Relaxed surfaces of In3GaSb4 (P-43m)

Miller indices refer to the conventional cell with roughly a = 6.4 Å. A slab's termination, or an adsorbate's site, needn't be the most stable one. Unless it was free, the lattice is the bulk crystal's, which may come from another functional.

A (110) slab (3 Ga, 9 In and 12 Sb atoms), relaxed in r2SCAN+rVV10 with the first 8 atoms held:
24
Lattice="6.3129 0 0 0 8.9277 0 0 0 25.7356" pbc="T T F"
Sb 1.411 4.464 11.634
In 3.156 2.232 11.87
In 3.156 6.696 11.87
Sb 1.411 0 12.106
Sb 4.901 1.996 14.102
In 0 4.464 14.102
Ga 3.156 4.464 14.102
Sb 4.901 6.932 14.102
Sb 0.789 4.464 7.309
Sb 1.714 0 7.631
In 2.713 2.662 8.106
In 2.713 6.266 8.106
In 6.057 0 9.742
Sb 5.042 2.929 9.682
Sb 5.042 5.999 9.682
Ga 3.276 0 9.884
Sb 1.446 0 16.183
In 3.261 2.227 16.399
In 3.261 6.701 16.399
Sb 1.494 4.464 16.501
In 6.003 0 18.36
Ga 2.971 0 18.646
Sb 4.386 2.219 19.016
Sb 4.386 6.708 19.016

A (321) slab (7 Ga, 21 In and 28 Sb atoms), relaxed in r2SCAN+rVV10 with the first 22 atoms held:
56
Lattice="10.9342 0 0 3.6447 13.6373 0 0 0 26.507" pbc="T T F"
Sb 2.83 9.971 10.901
In 7.289 0.974 11.656
Sb 6.089 7.793 11.656
Ga 9.112 7.793 11.656
Sb 10.119 1.18 11.834
Sb 6.475 12.228 12.232
In 7.289 5.358 12.499
In 3.645 12.176 12.499
Sb 10.119 5.1 12.588
Sb 2.445 2.922 13.343
Ga 5.467 2.922 13.343
In 7.289 9.741 13.343
Sb 10.119 9.947 13.521
Sb 2.83 7.357 13.919
In 3.645 0.487 14.186
In 10.934 7.306 14.186
Sb 6.475 0.23 14.275
In 3.645 4.87 15.03
Ga 5.467 11.689 15.03
Sb 13.379 11.689 15.03
Sb 6.475 5.076 15.208
Sb 10.119 2.487 15.606
Sb 12.998 13.277 7.62
Sb 6.542 11.314 7.816
Sb 10.378 4.231 7.865
Ga 2.031 4.51 8.195
In 10.279 11.98 8.207
Sb 2.678 1.737 8.552
In 3.857 11.399 8.704
Sb 10.027 8.527 9.033
In 10.821 1.71 9.128
In 7.275 9.121 9.444
Sb 7.763 13.148 9.65
Sb 3.029 6.238 9.884
In 11.093 5.93 10.072
Ga 12.449 12.739 10.233
Sb 6.339 3.413 10.557
In 3.469 3.499 10.755
In 10.954 10.509 10.894
In 7.321 2.43 15.989
Sb 6.466 8.885 15.983
In 3.609 9.283 15.999
Ga 1.897 6.843 16.581
In 10.787 0.005 16.845
Sb 10.287 11.432 16.762
Sb 2.741 0.133 16.887
Sb 10.017 6.911 16.889
In 7.548 11.211 17.179
In 11.172 4.286 17.538
Sb 2.989 4.807 17.85
In 11.375 9.175 17.97
In 11.426 13.208 18.605
Sb 6.633 2.128 18.746
Ga 9.132 3.028 18.717
Sb 3.061 9.504 18.87
Sb 13.959 12.339 19.395

A (100) slab (4 Ga, 12 In and 16 Sb atoms), relaxed in r2SCAN+rVV10 with the first 12 atoms held:
32
Lattice="6.3129 0 0 0 12.6257 0 0 0 26.9657" pbc="T T F"
In 3.156 0 11.738
In 0 3.156 11.738
Ga 3.156 3.156 11.738
In 3.156 6.313 11.738
In 0 9.469 11.738
Ga 3.156 9.469 11.738
Sb 1.411 1.411 13.483
Sb 4.901 4.901 13.483
Sb 1.411 7.724 13.483
Sb 4.901 11.214 13.483
In 3.156 3.156 14.894
In 3.156 9.469 14.894
Sb 1.769 0.261 7.398
Sb 4.544 12.365 7.398
In 2.562 2.641 8.73
In 3.751 9.985 8.73
Sb 4.858 1.404 9.887
Sb 1.399 4.894 9.936
Sb 4.914 7.731 9.936
Sb 1.455 11.221 9.887
Sb 5.125 1.273 15.881
Sb 1.188 11.352 15.881
Sb 1.346 5.113 15.975
Sb 4.966 7.513 15.975
In 3.156 0 17.487
In 6.217 3.266 17.57
In 0.096 9.36 17.57
In 3.156 6.313 17.865
Ga 2.676 2.702 18.05
Ga 3.637 9.924 18.05
Sb 4.346 4.227 19.426
Sb 1.967 8.398 19.426

A (310) slab (6 Ga, 18 In and 24 Sb atoms), relaxed in r2SCAN+rVV10 with the first 18 atoms held:
48
Lattice="6.3129 0 0 0 19.963 0 0 0 25.6362" pbc="T T F"
Sb 4.901 0.211 10.481
Sb 1.411 7.093 11.163
In 0 11.978 11.374
Ga 3.156 11.978 11.374
Sb 1.411 16.863 11.585
Sb 4.901 3.782 12.266
In 3.156 8.983 12.372
In 3.156 18.965 12.372
Sb 4.901 14.185 12.477
Sb 1.411 1.104 13.159
In 0 5.989 13.37
Ga 3.156 5.989 13.37
Sb 1.411 10.874 13.581
Sb 4.901 17.756 14.263
In 3.156 2.994 14.368
In 3.156 12.976 14.368
Sb 4.901 8.196 14.474
Sb 1.411 15.078 15.155
Ga 2.485 3.441 7.314
Sb 2.111 18.441 7.269
Sb 4.002 5.618 7.764
Sb 4.185 16.391 7.895
In 0.011 4.154 8.091
In 2.955 1.063 8.537
Sb 0.393 8.145 8.706
In 2.32 10.336 8.779
Sb 1.398 13.011 9.116
In 6.295 17.922 9.285
Ga 3.142 18.1 9.746
Sb 4.8 9.832 10.142
In 2.987 4.773 10.325
In 3.17 14.983 10.301
Sb 0.984 2.658 10.358
In 6.269 19.954 15.384
Ga 3.155 19.948 15.521
Sb 1.291 4.917 15.826
Sb 4.461 11.515 16.413
In 3.439 6.829 16.543
In 3.174 16.944 16.474
Sb 4.71 2.108 16.559
Sb 1.071 8.509 16.686
In 5.947 13.942 17.023
Ga 2.734 13.578 17.352
Sb 1.506 19.052 17.579
In 1.141 11.25 17.707
In 1.843 2.183 17.775
Sb 5.992 6.297 17.885
Sb 4.193 15.389 18.668

A (111) slab (3 Ga, 9 In and 12 Sb atoms), relaxed in r2SCAN+rVV10 with the first 8 atoms held:
24
Lattice="8.9277 0 0 4.4639 7.7316 0 0 0 23.4518" pbc="T T F"
Ga 8.928 5.154 10.815
Sb 4.464 2.577 11.437
Sb 8.928 2.305 11.822
Sb 6.46 6.579 11.822
Sb 11.396 6.579 11.822
In 4.464 0 12.637
In 2.232 3.866 12.637
In 6.696 3.866 12.637
Ga 0 0 6.959
Sb 2.264 1.307 7.631
Sb 6.663 1.307 7.631
Sb 4.464 5.117 7.631
Sb 8.928 5.154 8.06
In 8.928 2.406 8.967
In 6.548 6.529 8.967
In 11.308 6.529 8.967
Sb 0 0 14.395
Ga 4.464 2.577 14.393
Sb 7.019 4.053 15.548
Sb 10.836 4.053 15.548
Sb 8.928 7.358 15.548
In 2.139 1.235 15.746
In 6.789 1.235 15.746
In 4.464 5.262 15.746
